Relaxed point defects in Dy2O3 (P-3m1)

Each is one defect in a periodic cell, named by the atoms that it adds and removes. Nearby atoms may have rearranged, and its site needn't be the most stable one. Unless it was free, the lattice is the bulk crystal's, which may come from another functional.

One O vacancy (Dy28O41, charge +2), loosely relaxed in r2SCAN:
69
Lattice="1.828 -9.4988 0 -7.3122 -6.3325 -5.8081 9.1402 -3.1663 -5.8081" pbc="T T T"
O 1.809 -11.553 -10.524
Dy 3.671 -16.835 -10.37
Dy 3.833 -10.705 -10.374
O 1.89 -18.039 -10.344
Dy 1.71 -13.812 -10.257
O 3.62 -14.803 -9.671
O -0.081 -14.83 -9.51
O 0.14 -10.591 -8.122
O 3.527 -10.585 -8.113
O -1.637 -7.536 -8.056
O 1.858 -7.549 -8.124
O 5.299 -7.475 -8.074
O 1.856 -13.651 -7.973
O 5.381 -13.788 -7.841
O -1.673 -13.68 -7.77
O 7.182 -10.504 -7.835
Dy 3.607 -14.939 -7.404
Dy 0.105 -14.914 -7.302
Dy 5.382 -11.64 -7.305
Dy -1.746 -11.543 -7.323
Dy 0.078 -8.544 -7.287
Dy 7.249 -8.388 -7.288
Dy 3.624 -8.536 -7.244
Dy -3.557 -8.422 -7.191
Dy 5.369 -5.388 -7.182
Dy 1.828 -11.645 -7.15
Dy -3.468 -14.648 -7.042
O 9.128 -13.635 -6.976
O -3.191 -6.451 -5.88
O 0.15 -6.506 -5.939
O 3.508 -6.538 -5.918
O -3.289 -12.367 -5.788
O -5.143 -9.681 -5.826
O -1.552 -9.497 -5.841
O 1.831 -9.496 -5.812
O 5.211 -9.496 -5.782
O 8.806 -9.309 -5.799
O 6.95 -6.628 -5.835
O 0.151 -12.455 -5.707
O 3.51 -12.488 -5.687
O 6.849 -12.547 -5.747
O -5.467 -5.362 -4.653
Dy 7.125 -4.345 -4.582
Dy 1.832 -7.348 -4.472
Dy -1.712 -13.605 -4.443
Dy 7.217 -10.574 -4.439
Dy 0.036 -10.458 -4.379
Dy -3.588 -10.608 -4.337
Dy 3.582 -10.449 -4.332
Dy 5.407 -7.453 -4.302
Dy -1.721 -7.354 -4.32
Dy 3.556 -4.082 -4.322
Dy 0.053 -4.056 -4.222
O 5.333 -5.316 -3.855
O -3.522 -8.49 -3.789
O -1.724 -5.205 -3.786
O 1.803 -5.342 -3.652
O 5.3 -11.46 -3.572
O -1.638 -11.52 -3.55
O 1.802 -11.447 -3.503
O 0.132 -8.409 -3.512
O 3.52 -8.401 -3.504
O 3.742 -4.167 -2.114
O 0.038 -4.192 -1.955
Dy 1.949 -5.181 -1.368
Dy -0.174 -8.29 -1.251
Dy -0.008 -2.16 -1.258
O 1.773 -0.955 -1.295
O 1.849 -7.439 -1.104

One Dy vacancy (Dy27O42, charge -3), loosely relaxed in r2SCAN:
69
Lattice="1.828 -9.4988 0 -7.3122 -6.3325 -5.8081 9.1402 -3.1663 -5.8081" pbc="T T T"
Dy 1.861 -13.827 -10.161
Dy 3.601 -10.503 -10.173
Dy 0.115 -10.465 -10.146
O -0.031 -14.756 -9.545
O 3.676 -14.743 -9.472
O 1.846 -11.693 -9.542
O 3.64 -8.473 -9.478
O -0.005 -8.43 -9.466
O -1.894 -13.708 -7.906
O 3.651 -10.603 -7.862
O 7.324 -10.576 -7.942
O -1.879 -7.352 -7.861
O 5.439 -7.323 -7.855
O 1.795 -13.775 -7.833
O 5.542 -13.693 -7.848
O 0.068 -10.546 -7.839
Dy 3.686 -14.717 -7.297
Dy -1.824 -11.589 -7.263
Dy 5.504 -11.593 -7.295
Dy -3.67 -8.459 -7.306
Dy 3.688 -8.483 -7.302
Dy -0.06 -8.442 -7.293
Dy 7.29 -8.436 -7.265
Dy -0.061 -14.753 -7.237
Dy 1.832 -11.655 -7.236
Dy 5.547 -5.242 -7.238
O 1.825 -7.375 -6.967
O -3.436 -12.478 -5.891
O -5.479 -9.593 -5.887
O -1.818 -9.466 -5.901
O 5.453 -9.482 -5.905
O 8.877 -9.394 -5.894
O 7.328 -6.344 -5.887
O -0.011 -12.657 -5.836
O 3.682 -12.707 -5.848
O 7.414 -12.605 -5.844
O -3.753 -6.306 -5.841
O 1.867 -9.778 -5.728
O -0.293 -6.224 -5.73
O 3.909 -6.16 -5.728
Dy 1.836 -7.405 -4.563
Dy -3.689 -10.619 -4.373
Dy 0.056 -10.573 -4.379
Dy 3.644 -10.576 -4.398
Dy 7.417 -10.537 -4.372
Dy -1.851 -7.362 -4.395
Dy 5.482 -7.324 -4.378
Dy -0.056 -4.3 -4.368
Dy 3.697 -4.244 -4.395
Dy -1.974 -13.681 -4.342
O 5.527 -11.599 -3.822
O -3.689 -8.458 -3.81
O 0.033 -8.418 -3.836
O 3.628 -8.429 -3.827
O 1.839 -5.342 -3.833
O 1.844 -11.688 -3.742
O -1.801 -11.569 -3.738
O -1.946 -5.248 -3.74
O 5.583 -5.214 -3.741
O 3.673 -10.553 -2.127
O 0.053 -10.507 -2.106
O 0.021 -4.3 -2.114
O 3.633 -4.221 -2.141
O 1.834 -7.401 -2.004
Dy 0.012 -2.152 -1.456
Dy 3.623 -8.462 -1.42
Dy 0.014 -8.414 -1.428
Dy 1.846 -5.309 -1.423
O 0.054 -0.309 -0.08

One interstitial O atom (Dy28O43, charge -1, atomic moments summing to 0.9 μB), loosely relaxed in r2SCAN:
71
Lattice="1.828 -9.4988 0 -7.3122 -6.3325 -5.8081 9.1402 -3.1663 -5.8081" pbc="T T T"
Dy 1.832 -13.824 -10.199
Dy 3.624 -16.97 -10.078
Dy 3.6 -10.562 -10.107
Dy 0.057 -10.509 -10.146
O 1.821 -11.768 -9.669
O 3.668 -14.805 -9.571
O -0.148 -8.362 -9.608
O 3.704 -8.423 -9.565
O -0.019 -14.769 -9.536
O 1.829 -9.499 -8.712
O -1.841 -13.721 -7.884
O 1.818 -13.691 -7.854
O 5.504 -13.728 -7.889
O -0.046 -10.574 -7.86
O 7.342 -10.548 -7.901
O 5.448 -7.407 -7.864
O 3.806 -10.635 -7.817
O -1.84 -7.379 -7.816
O 1.837 -7.23 -7.756
Dy 5.584 -11.649 -7.255
Dy 1.862 -11.526 -7.347
Dy 3.6 -8.489 -7.278
Dy 0.057 -8.435 -7.318
Dy 7.295 -8.434 -7.268
Dy -0.003 -14.759 -7.246
Dy 3.653 -14.673 -7.227
Dy -1.855 -11.628 -7.242
Dy -3.666 -8.449 -7.224
Dy 5.494 -5.303 -7.239
O 7.271 -6.374 -5.87
O -3.604 -12.671 -5.825
O -0.051 -12.66 -5.792
O 3.679 -12.686 -5.772
O 7.286 -12.663 -5.829
O 10.946 -12.649 -5.816
O -5.464 -9.549 -5.845
O -1.817 -9.534 -5.8
O 1.852 -9.515 -5.801
O 5.511 -9.501 -5.787
O 9.118 -9.478 -5.846
O -3.666 -6.298 -5.817
O -0.018 -6.282 -5.772
O 3.699 -6.292 -5.747
Dy -1.8 -13.702 -4.375
Dy -3.651 -10.571 -4.371
Dy -0.005 -10.555 -4.373
Dy 3.641 -10.567 -4.364
Dy 7.214 -10.515 -4.362
Dy -1.817 -7.382 -4.393
Dy 1.839 -7.374 -4.371
Dy 5.475 -7.363 -4.378
Dy 0.008 -4.223 -4.372
Dy 3.675 -4.231 -4.349
O -3.643 -8.453 -3.8
O 3.655 -8.453 -3.757
O 0.016 -8.441 -3.767
O -1.826 -5.272 -3.753
O 5.522 -5.258 -3.752
O -1.814 -11.609 -3.733
O 1.819 -11.611 -3.744
O 5.456 -11.616 -3.716
O 1.832 -5.276 -3.739
O 0.002 -10.545 -2.051
O 1.837 -7.387 -2.064
O -0.002 -4.222 -2.07
O 3.655 -4.227 -2.056
O 3.641 -10.556 -2.042
Dy 0.016 -8.431 -1.444
Dy 3.662 -8.443 -1.436
Dy 1.821 -5.275 -1.437
Dy -0.01 -2.125 -1.437

One interstitial Dy atom (Dy29O42, charge +4, atomic moments summing to 0.8 μB), loosely relaxed in r2SCAN:
71
Lattice="1.828 -9.4988 0 -7.3122 -6.3325 -5.8081 9.1402 -3.1663 -5.8081" pbc="T T T"
Dy 3.563 -16.533 -10.609
O 1.822 -11.421 -10.221
O 0.166 -8.588 -10.15
Dy 1.786 -13.642 -10.127
O 3.571 -14.758 -9.512
O 0.036 -14.766 -9.448
Dy 1.852 -9.563 -9.008
O 5.183 -7.557 -8.023
O -1.496 -7.443 -7.95
O 5.368 -13.755 -7.872
O 1.856 -7.614 -7.93
O 1.864 -13.556 -7.831
O 7.184 -10.538 -7.764
O 0.28 -10.431 -7.755
O 3.445 -10.434 -7.795
O -1.777 -13.693 -7.674
Dy -3.345 -8.454 -7.364
Dy 5.277 -5.428 -7.352
Dy 3.604 -14.879 -7.283
Dy -1.665 -11.531 -7.262
Dy 0.083 -14.805 -7.215
Dy -3.664 -14.713 -7.181
Dy 5.346 -11.644 -7.243
Dy 7.188 -8.404 -7.228
Dy 1.864 -11.702 -6.71
Dy 0.032 -8.4 -6.741
Dy 3.689 -8.432 -6.72
O 7.101 -12.757 -5.881
O 7.033 -6.495 -5.872
O -3.692 -12.457 -5.793
O -5.35 -9.667 -5.831
O -1.733 -9.495 -5.76
O 9.029 -9.339 -5.768
O -3.339 -6.506 -5.843
O 3.604 -6.35 -5.772
O 0.044 -12.624 -5.683
O 3.705 -12.558 -5.699
O 5.436 -9.414 -5.67
O 0.067 -6.301 -5.738
O 1.85 -9.422 -5.553
Dy -5.176 -7.634 -4.977
Dy 7.02 -4.366 -4.989
O -5.751 -5.479 -4.656
Dy -1.904 -13.763 -4.419
Dy -3.67 -10.595 -4.355
Dy 7.427 -10.521 -4.378
Dy 3.688 -4.186 -4.376
Dy -0.032 -10.574 -4.173
Dy -1.885 -7.356 -4.219
Dy 5.543 -7.398 -4.185
Dy -0.036 -4.27 -4.236
Dy 3.752 -10.55 -4.142
Dy 1.838 -7.334 -4.147
O -1.846 -11.676 -3.736
O 1.862 -11.587 -3.684
O 5.609 -11.557 -3.73
O -3.707 -8.458 -3.716
O -0.02 -8.419 -3.661
O 5.577 -5.262 -3.716
O -1.898 -5.246 -3.707
O 1.856 -5.211 -3.716
O 3.658 -8.416 -3.608
O 3.808 -4.199 -2.109
O -0.052 -4.246 -2.018
O -0.092 -10.606 -1.862
O 1.791 -7.284 -1.858
O 3.799 -10.614 -1.806
Dy 1.929 -5.103 -1.501
Dy 0.023 -2.172 -1.464
Dy -0.111 -8.364 -1.441
O 1.688 -9.565 -0.46

One interstitial Dy atom (Dy29O42, charge +2, atomic moments summing to 0.9 μB), relaxed in r2SCAN:
71
Lattice="1.828 -9.4988 0 -7.3122 -6.3325 -5.8081 9.1402 -3.1663 -5.8081" pbc="T T T"
Dy 3.624 -16.63 -10.559
Dy 1.808 -13.664 -10.153
O 3.477 -8.523 -10.036
O 0.147 -8.574 -9.888
O 1.767 -11.517 -9.72
O 3.612 -14.767 -9.562
O 0.041 -14.765 -9.473
O 5.324 -11.582 -9.504
Dy 1.843 -9.513 -8.744
O 5.334 -7.465 -7.954
O 5.437 -13.73 -7.943
O -1.646 -7.415 -7.926
O 1.866 -13.697 -7.847
O 7.219 -10.588 -7.773
O 1.903 -7.479 -7.792
O -1.81 -13.688 -7.739
O 3.503 -10.429 -7.56
O 0.198 -10.488 -7.465
Dy -3.502 -8.426 -7.358
Dy 5.377 -5.336 -7.398
Dy 3.668 -14.83 -7.271
Dy 5.366 -11.644 -7.251
Dy 0.027 -14.793 -7.209
Dy -1.75 -11.546 -7.228
Dy 7.248 -8.44 -7.226
Dy 1.86 -11.844 -6.819
Dy -0.031 -8.336 -6.827
Dy 3.767 -8.316 -6.738
O 7.258 -12.823 -5.923
O -3.723 -12.497 -5.86
O -5.475 -9.562 -5.895
O -3.532 -6.438 -5.869
O 7.192 -6.415 -5.859
O 3.741 -12.747 -5.811
O 9.063 -9.397 -5.785
O 3.735 -6.264 -5.759
O 0.053 -12.813 -5.744
O -1.9 -9.412 -5.745
O 5.515 -9.348 -5.685
O 0.018 -6.282 -5.724
O 1.861 -9.281 -5.549
Dy 7.179 -4.361 -4.879
Dy -5.415 -7.513 -4.828
Dy -1.895 -13.787 -4.393
Dy -3.681 -10.539 -4.404
Dy 7.435 -10.52 -4.366
Dy 3.714 -4.221 -4.386
Dy -0.016 -10.56 -4.344
Dy 3.742 -10.505 -4.301
Dy -1.956 -7.407 -4.255
Dy -0.046 -4.343 -4.294
Dy 1.802 -7.375 -4.193
Dy 5.576 -7.345 -4.21
O -1.854 -11.651 -3.861
O 1.875 -11.622 -3.898
O 5.585 -11.573 -3.827
O -0.068 -8.434 -3.713
O 3.692 -8.374 -3.68
O -1.904 -5.316 -3.697
O 1.872 -5.248 -3.723
O 5.618 -5.218 -3.668
O -0.055 -10.632 -2.113
O 3.737 -10.566 -2.066
O -0.05 -4.239 -2.076
O 3.744 -4.183 -2.108
O 1.779 -7.358 -1.909
Dy 0.021 -2.111 -1.609
Dy -0.07 -8.494 -1.483
Dy 1.878 -5.147 -1.502
Dy 3.647 -8.431 -1.44
O 1.778 -9.699 -0.291

O in place of one Dy atom (Dy27O43, charge +1, atomic moments summing to 1.7 μB), loosely relaxed in r2SCAN:
70
Lattice="1.828 -9.4988 0 -7.3122 -6.3325 -5.8081 9.1402 -3.1663 -5.8081" pbc="T T T"
Dy 1.745 -13.792 -10.258
Dy 0.05 -10.602 -10.205
Dy 3.612 -10.63 -10.187
O 3.661 -15.177 -9.758
O 1.81 -11.699 -9.555
O -0.044 -8.486 -9.595
O 3.72 -8.53 -9.562
O 3.672 -16.538 -9.538
O -0.057 -14.779 -9.535
O 1.843 -7.236 -8.094
O 1.925 -13.811 -7.962
O 5.382 -13.786 -7.985
O -1.818 -13.732 -7.875
O 3.639 -10.584 -7.886
O 7.262 -10.56 -7.896
O 0.042 -10.534 -7.897
O -1.782 -7.4 -7.881
O 5.439 -7.358 -7.885
Dy 0.016 -14.771 -7.27
Dy 1.817 -11.686 -7.301
Dy 5.478 -11.652 -7.322
Dy -1.806 -11.621 -7.29
Dy 0.007 -8.46 -7.257
Dy -3.615 -8.399 -7.263
Dy 7.292 -8.43 -7.3
Dy 5.444 -5.25 -7.277
Dy -3.651 -14.748 -7.159
Dy 3.685 -8.486 -7.25
Dy 3.658 -14.683 -6.988
O 0.1 -12.684 -5.884
O 7.198 -12.669 -5.864
O -3.363 -12.548 -5.86
O 8.842 -9.4 -5.889
O 1.831 -9.284 -5.884
O 3.655 -12.698 -5.828
O -1.751 -9.485 -5.805
O 5.374 -9.456 -5.837
O 0.101 -6.366 -5.833
O 7.334 -6.378 -5.8
O -3.611 -6.336 -5.845
O 3.576 -6.349 -5.83
O 9.146 -3.414 -5.824
O -5.496 -9.709 -5.689
Dy -1.845 -13.677 -4.394
Dy -3.582 -10.602 -4.45
Dy 7.319 -10.51 -4.407
Dy -1.838 -7.377 -4.357
Dy 0.005 -10.481 -4.336
Dy 3.678 -10.508 -4.33
Dy 1.831 -7.38 -4.292
Dy 5.449 -7.396 -4.347
Dy -0.008 -4.185 -4.318
Dy 3.683 -4.177 -4.295
O 1.831 -11.548 -3.79
O -3.651 -8.482 -3.826
O -1.829 -5.256 -3.795
O 5.492 -5.277 -3.792
O -1.76 -11.577 -3.738
O 5.485 -11.558 -3.749
O 0.003 -8.402 -3.686
O 3.639 -8.44 -3.671
O 1.842 -5.254 -3.742
O 0.01 -4.199 -2.074
O 3.665 -10.566 -1.996
O -0.024 -10.516 -2.017
O 3.666 -4.182 -2.036
O 1.829 -7.372 -1.941
Dy -0.035 -2.093 -1.478
Dy -0.017 -8.381 -1.374
Dy 1.837 -5.264 -1.395

O in place of one Dy atom (Dy27O43, charge -1), loosely relaxed in r2SCAN:
70
Lattice="1.828 -9.4988 0 -7.3122 -6.3325 -5.8081 9.1402 -3.1663 -5.8081" pbc="T T T"
Dy 1.828 -13.813 -10.269
Dy 3.564 -10.446 -10.214
Dy 0.107 -10.495 -10.147
O 3.913 -16.765 -9.871
O 1.877 -11.7 -9.579
O 0.002 -14.741 -9.547
O -0.193 -8.503 -9.45
O 4.03 -15.383 -9.401
O 3.273 -8.069 -9.435
O 1.993 -13.821 -7.992
O 5.434 -13.699 -7.984
O 7.297 -10.57 -7.967
O 3.681 -10.407 -7.997
O -1.843 -13.726 -7.916
O 5.38 -7.363 -7.904
O 0.115 -10.572 -7.834
O -1.934 -7.301 -7.762
Dy 5.468 -11.593 -7.364
Dy 0.059 -14.678 -7.276
Dy -1.796 -11.6 -7.298
Dy 1.924 -11.638 -7.284
Dy -3.662 -8.501 -7.311
Dy -0.109 -8.462 -7.293
Dy 7.27 -8.437 -7.274
Dy 5.474 -5.225 -7.301
Dy 3.726 -14.77 -7.101
Dy 3.657 -8.424 -7.086
O 1.752 -7.415 -6.852
O 0.077 -12.685 -5.863
O 3.72 -12.629 -5.907
O 7.284 -12.628 -5.915
O -3.385 -12.502 -5.924
O -1.866 -9.532 -5.927
O 5.449 -9.472 -5.859
O 8.875 -9.413 -5.886
O -5.483 -9.818 -5.766
O 7.382 -6.409 -5.847
O 3.907 -6.15 -5.802
O 1.956 -9.84 -5.735
O -0.302 -6.119 -5.732
O -3.928 -6.131 -5.648
Dy -3.603 -10.601 -4.473
Dy 1.796 -7.413 -4.458
Dy -1.935 -13.637 -4.386
Dy 0.094 -10.57 -4.4
Dy 7.341 -10.51 -4.378
Dy -1.873 -7.311 -4.409
Dy 5.506 -7.338 -4.365
Dy 3.739 -4.216 -4.401
Dy 3.651 -10.584 -4.345
Dy -0.072 -4.269 -4.343
O -3.723 -8.434 -3.906
O -0.023 -8.429 -3.883
O 1.85 -5.31 -3.903
O -1.762 -11.553 -3.773
O 5.519 -11.605 -3.765
O 3.636 -8.422 -3.831
O 5.583 -5.23 -3.761
O 1.849 -11.664 -3.696
O -1.946 -5.219 -3.724
O 3.638 -4.242 -2.152
O 0.027 -10.509 -2.09
O 0.021 -4.293 -2.096
O 3.676 -10.563 -2.025
O 1.801 -7.42 -2.047
Dy 1.841 -5.324 -1.469
Dy -0.033 -2.133 -1.45
Dy -0.028 -8.414 -1.411
Dy 3.649 -8.418 -1.424
O 0.012 -0.283 -0.034

O in place of one Dy atom (Dy27O43, charge -3), loosely relaxed in r2SCAN:
70
Lattice="1.828 -9.4988 0 -7.3122 -6.3325 -5.8081 9.1402 -3.1663 -5.8081" pbc="T T T"
Dy 1.87 -13.838 -10.159
Dy 0.169 -10.55 -10.165
Dy 3.579 -10.465 -10.156
O -0.047 -14.739 -9.559
O -0.035 -8.406 -9.566
O 1.877 -11.73 -9.528
O 3.821 -8.465 -9.498
O 3.658 -14.768 -9.432
O 1.364 -8.753 -9.193
O -1.914 -13.718 -7.903
O 7.3 -10.558 -7.945
O -1.821 -7.38 -7.938
O 1.766 -13.761 -7.814
O 5.516 -13.669 -7.833
O -0.002 -10.578 -7.843
O 3.624 -10.547 -7.823
O 5.476 -7.275 -7.831
Dy -0.071 -14.784 -7.251
Dy 3.664 -14.676 -7.26
Dy -1.85 -11.595 -7.27
Dy 5.475 -11.57 -7.31
Dy 0.024 -8.463 -7.281
Dy -3.635 -8.431 -7.322
Dy 3.676 -8.408 -7.348
Dy 7.294 -8.424 -7.282
Dy 1.799 -11.628 -7.243
Dy 5.537 -5.192 -7.223
O 1.85 -7.302 -6.843
O 3.65 -12.669 -5.855
O -3.454 -12.436 -5.874
O -5.489 -9.643 -5.881
O 5.505 -9.475 -5.882
O -1.803 -9.421 -5.889
O 8.859 -9.404 -5.899
O -3.709 -6.373 -5.909
O 7.368 -6.276 -5.853
O -0.049 -12.657 -5.812
O 7.39 -12.575 -5.848
O 1.77 -9.755 -5.745
O -0.333 -6.223 -5.736
O 3.958 -6.121 -5.725
Dy 1.818 -7.395 -4.527
Dy -1.895 -13.601 -4.359
Dy -3.731 -10.613 -4.361
Dy 3.611 -10.582 -4.425
Dy 0.029 -10.535 -4.373
Dy 7.31 -10.472 -4.444
Dy -1.877 -7.36 -4.407
Dy 5.462 -7.307 -4.383
Dy -0.066 -4.29 -4.384
Dy 3.712 -4.227 -4.405
O 3.617 -8.437 -3.856
O 1.842 -5.318 -3.861
O 1.817 -11.677 -3.757
O 5.501 -11.579 -3.847
O -3.729 -8.445 -3.802
O 0.01 -8.391 -3.807
O -1.822 -11.517 -3.717
O -1.939 -5.24 -3.739
O 5.581 -5.211 -3.742
O 3.68 -10.569 -2.164
O 3.634 -4.198 -2.156
O 0.057 -10.483 -2.094
O 0.024 -4.301 -2.127
O 1.839 -7.394 -2.003
Dy 0.018 -2.151 -1.475
Dy 3.61 -8.496 -1.422
Dy -0.006 -8.384 -1.435
Dy 1.863 -5.292 -1.432
O 0.119 -0.327 -0.126

O in place of one Dy atom (Dy27O43, charge -5), loosely relaxed in r2SCAN:
70
Lattice="1.828 -9.4988 0 -7.3122 -6.3325 -5.8081 9.1402 -3.1663 -5.8081" pbc="T T T"
Dy 1.891 -13.895 -10.161
Dy 0.206 -10.483 -10.075
Dy 3.528 -10.475 -10.101
O 3.843 -8.414 -9.76
O -0.243 -8.453 -9.691
O 1.88 -11.833 -9.609
O -0.053 -14.661 -9.529
O 3.651 -14.848 -9.414
O 1.813 -9.478 -8.611
O 7.359 -10.552 -7.962
O -1.933 -13.704 -7.875
O 5.49 -13.703 -7.9
O -1.798 -7.302 -7.906
O 5.382 -7.288 -7.897
O 1.801 -13.692 -7.797
O 3.843 -10.62 -7.807
O -0.102 -10.692 -7.739
Dy 3.49 -8.475 -7.584
Dy 0.087 -8.517 -7.535
Dy -1.945 -11.582 -7.287
Dy 5.603 -11.634 -7.313
Dy 1.868 -11.481 -7.342
Dy -3.592 -8.377 -7.293
Dy 7.231 -8.403 -7.282
Dy -0.041 -14.715 -7.239
Dy 3.647 -14.648 -7.232
Dy 5.514 -5.211 -7.241
Dy -3.696 -14.79 -7.139
O 1.787 -7.278 -6.888
O 7.266 -12.63 -5.948
O -3.514 -12.42 -5.887
O -5.52 -9.698 -5.86
O -1.854 -9.418 -5.926
O 8.848 -9.363 -5.91
O -3.615 -6.362 -5.933
O 7.273 -6.315 -5.931
O 3.709 -12.675 -5.799
O 5.543 -9.43 -5.832
O -0.031 -12.689 -5.738
O 1.867 -9.748 -5.72
O -0.294 -6.104 -5.699
O 3.885 -6.074 -5.723
Dy 1.828 -7.384 -4.594
Dy -1.821 -13.561 -4.378
Dy -3.755 -10.614 -4.374
Dy 0.049 -10.515 -4.415
Dy 3.636 -10.526 -4.403
Dy 7.275 -10.415 -4.409
Dy -1.842 -7.346 -4.439
Dy 5.437 -7.293 -4.401
Dy -0.061 -4.251 -4.374
Dy 3.686 -4.189 -4.398
O -3.685 -8.448 -3.86
O -1.813 -11.471 -3.754
O 5.496 -11.544 -3.793
O 0.044 -8.387 -3.848
O 3.604 -8.397 -3.81
O 1.829 -5.334 -3.823
O 5.555 -5.193 -3.761
O 1.837 -11.627 -3.73
O -1.93 -5.24 -3.713
O 3.585 -4.159 -2.154
O 0.041 -10.474 -2.108
O 3.668 -10.533 -2.085
O -0.012 -4.265 -2.119
O 1.827 -7.408 -1.937
Dy 1.817 -5.284 -1.454
Dy -0.007 -2.134 -1.459
Dy 0.006 -8.399 -1.372
O 0.034 -0.309 -0.081

O in place of one Dy atom (Dy27O43, charge -2, atomic moments summing to 0.9 μB), loosely relaxed in r2SCAN:
70
Lattice="1.828 -9.4988 0 -7.3122 -6.3325 -5.8081 9.1402 -3.1663 -5.8081" pbc="T T T"
Dy 0.121 -10.561 -10.211
Dy 3.551 -10.479 -10.185
Dy 1.878 -13.854 -10.147
O -0.038 -14.767 -9.566
O 1.841 -11.739 -9.553
O 3.703 -8.398 -9.574
O 0.35 -8.239 -9.486
O 3.682 -14.754 -9.403
O 1.492 -8.92 -9.056
O -1.782 -7.446 -8.007
O -1.906 -13.726 -7.896
O 7.293 -10.586 -7.913
O -0.016 -10.466 -7.895
O 3.582 -10.498 -7.877
O 5.446 -7.313 -7.87
O 1.754 -13.754 -7.801
O 5.549 -13.633 -7.766
Dy 3.625 -8.377 -7.365
Dy -0.071 -14.817 -7.277
Dy -1.838 -11.598 -7.281
Dy 1.772 -11.607 -7.263
Dy 5.412 -11.523 -7.317
Dy -3.64 -8.446 -7.344
Dy 7.285 -8.438 -7.287
Dy 3.668 -14.638 -7.241
Dy 5.543 -5.236 -7.237
Dy -0.027 -8.414 -7.1
O 1.821 -7.265 -6.843
O 3.617 -12.605 -5.894
O -3.465 -12.401 -5.894
O -5.485 -9.635 -5.878
O 5.508 -9.493 -5.881
O -1.828 -9.398 -5.862
O 8.881 -9.433 -5.885
O -3.715 -6.384 -5.913
O 7.337 -6.291 -5.867
O -0.08 -12.618 -5.837
O -0.402 -6.266 -5.756
O 7.56 -12.579 -5.706
O 1.758 -9.74 -5.748
O 3.973 -6.158 -5.734
Dy 7.325 -10.498 -4.466
Dy 1.846 -7.397 -4.492
Dy -1.911 -13.6 -4.386
Dy 3.602 -10.595 -4.426
Dy -1.901 -7.368 -4.368
Dy 5.467 -7.338 -4.384
Dy -0.082 -4.296 -4.385
Dy 3.73 -4.243 -4.41
Dy -3.72 -10.595 -4.35
Dy 0.023 -10.547 -4.35
O 5.502 -11.59 -3.883
O 1.837 -5.299 -3.92
O 1.806 -11.695 -3.757
O 3.627 -8.455 -3.841
O -3.766 -8.432 -3.784
O 0.014 -8.389 -3.828
O -1.834 -11.533 -3.717
O -1.957 -5.241 -3.74
O 5.587 -5.241 -3.739
O 3.672 -10.585 -2.156
O 3.638 -4.203 -2.179
O 0.048 -10.497 -2.1
O 0.02 -4.319 -2.127
O 1.85 -7.383 -2.033
Dy 0.011 -2.168 -1.481
Dy 3.617 -8.5 -1.444
Dy 0.021 -8.398 -1.439
Dy 1.874 -5.291 -1.43
O 0.062 -0.306 -0.119

O in place of one Dy atom (Dy27O43, charge -4, atomic moments summing to 0.9 μB), loosely relaxed in r2SCAN:
70
Lattice="1.828 -9.4988 0 -7.3122 -6.3325 -5.8081 9.1402 -3.1663 -5.8081" pbc="T T T"
Dy 1.882 -13.88 -10.178
Dy 3.559 -10.482 -10.132
Dy 0.186 -10.428 -10.122
O 1.871 -11.796 -9.615
O -0.272 -8.417 -9.613
O 3.667 -8.41 -9.571
O -0.047 -14.675 -9.53
O 3.65 -14.812 -9.428
O 1.823 -9.407 -8.642
O 7.347 -10.547 -7.983
O -1.923 -13.679 -7.906
O 5.512 -13.714 -7.898
O 3.825 -10.653 -7.854
O -1.884 -7.283 -7.862
O 5.379 -7.318 -7.882
O 1.797 -13.712 -7.802
O 0.024 -10.587 -7.808
Dy 0.013 -8.42 -7.459
Dy 3.581 -8.512 -7.37
Dy -1.854 -11.566 -7.263
Dy 1.903 -11.551 -7.322
Dy 5.603 -11.645 -7.319
Dy -3.641 -8.421 -7.286
Dy 7.25 -8.403 -7.289
Dy -0.062 -14.689 -7.234
Dy 3.665 -14.662 -7.244
Dy 5.531 -5.233 -7.246
O 1.809 -7.289 -6.857
O 7.282 -6.336 -5.956
O 7.297 -12.614 -5.938
O -3.466 -12.453 -5.898
O -5.503 -9.677 -5.882
O -1.783 -9.432 -5.95
O 5.485 -9.447 -5.861
O 8.837 -9.363 -5.917
O -3.742 -6.275 -5.859
O 3.703 -12.688 -5.825
O -0.082 -12.643 -5.793
O 1.927 -9.77 -5.75
O -0.315 -6.129 -5.721
O 3.924 -6.095 -5.703
Dy 1.836 -7.379 -4.553
Dy -1.924 -13.624 -4.369
Dy -3.742 -10.641 -4.378
Dy 3.631 -10.558 -4.395
Dy 0.039 -10.532 -4.42
Dy 7.26 -10.421 -4.406
Dy -1.84 -7.34 -4.442
Dy 5.461 -7.273 -4.39
Dy -0.064 -4.259 -4.383
Dy 3.717 -4.205 -4.393
O -3.67 -8.47 -3.892
O 0.038 -8.392 -3.857
O 5.492 -11.572 -3.786
O -1.805 -11.524 -3.757
O 3.621 -8.411 -3.809
O 1.837 -5.313 -3.835
O 1.821 -11.645 -3.745
O -1.951 -5.223 -3.742
O 5.6 -5.175 -3.743
O 0.038 -10.475 -2.119
O 3.662 -10.547 -2.1
O -0.001 -4.274 -2.137
O 3.627 -4.187 -2.14
O 1.817 -7.39 -1.985
Dy 1.832 -5.276 -1.457
Dy -0.017 -2.136 -1.461
Dy -0.002 -8.393 -1.403
Dy 3.618 -8.45 -1.406
O 0.031 -0.296 -0.086
